Cubic N2H8AtCl from first principles

This crystal was built from NH4At (P-43m; itself a constructed crystal) by replacing 50% of the At by Cl in an ordered pattern.

How was it computed?
We optimised the atoms and lattice with plane-wave r2SCAN in our DFT code, keeping the symmetry. We then ran the hybrid HSE06 (VASP) on the result. For comparison we relaxed it with PBEsol (our DFT code).

Computing times, on virtual CPUs of a shared AMD EPYC server
Method | k-points | One run
r2SCAN (our DFT code) | 6×6×6 | 37 s on 1 CPU
PBEsol (our DFT code) | 6×6×6 | 30 s on 1 CPU
MS1 (VASP) | 6×6×6 | not given
r2SCAN+D4 (our DFT code) | 6×6×6 | 34 s on 1 CPU
HSE06 (VASP) | 3×3×3 | not given
DD-r2SCANH (VASP) | 3×3×3 | not given
HSE06+BSE (VASP) | 7×7×7 | not given
One run is the wall time to compute the 12-atom cell from scratch, at fixed geometry with those k-points, plus any analysis of its bands, orbitals and charges, which differs between methods. One run of DD-r2SCANH (VASP) leaves out the run for its permittivity. The time of a method with +BSE in its name includes its semilocal bands and screening, but not the run whose gap it borrows.

Spin-orbit coupling splits the 6p bands of At by 2 eV or more, so the gaps, masses and densities of states of a method without it are rough.

What does the calculation predict?
Method | Band gap (eV) | Formation energy (eV/atom) | Volume per atom (Å³) | Mean static permittivity
r2SCAN | 4.04 | −0.549 | 12.25 | 11.3
HSE06 | 4.61 | n/a | n/a | n/a
PBEsol | 3.50 | −0.575 | 11.72 | 12.5

In r2SCAN the gap is indirect; the valence edge is mainly At p and Cl p. The hybrid DD-r2SCANH in the program VASP disagrees on the band gap, giving 6.04 eV. Excitons were added by the Bethe-Salpeter equation (HSE06+BSE, in VASP), on r2SCAN bands moved rigidly to the gap of HSE06. The equation's k-mesh and limited bands can put its refractive index 5% off, or 10% near the absorption edge. HSE06's gap is often 1 to 3 eV too narrow in a wide-gap crystal, and about 1 eV in a thin film, which puts the excitons too low by as much, and an index up to 15% too high. In HSE06+BSE, the mean refractive index at 589 nm is 1.96.

What is known of its stability?
At 0 K, r2SCAN finds no imaginary vibration at the zone centre, though PBEsol finds almost no stiffness against one strain. Its r2SCAN energy of mixing from NH4At and NH4Cl in the P-43m structure is +27 meV/atom.

Where are the atoms?
The crystal is cubic (F-43m). Its primitive cell in POSCAR format:
N2H8AtCl
1.0
4.1886 0 4.1886
0 4.1886 4.1886
0 -4.1886 4.1886
H N Cl At
8 2 1 1
Direct
0.1421 0.0711 0.9289
0.1422 0.5711 0.4289
0.1421 0.7868 0.9289
0.1422 0.2868 0.4289
0.8579 0.0711 0.2132
0.8578 0.5711 0.7132
0.8579 0.0711 0.9289
0.8578 0.5711 0.4289
0 0 0
0 0.5 0.5
0.5 0.25 0.75
0.5 0.75 0.25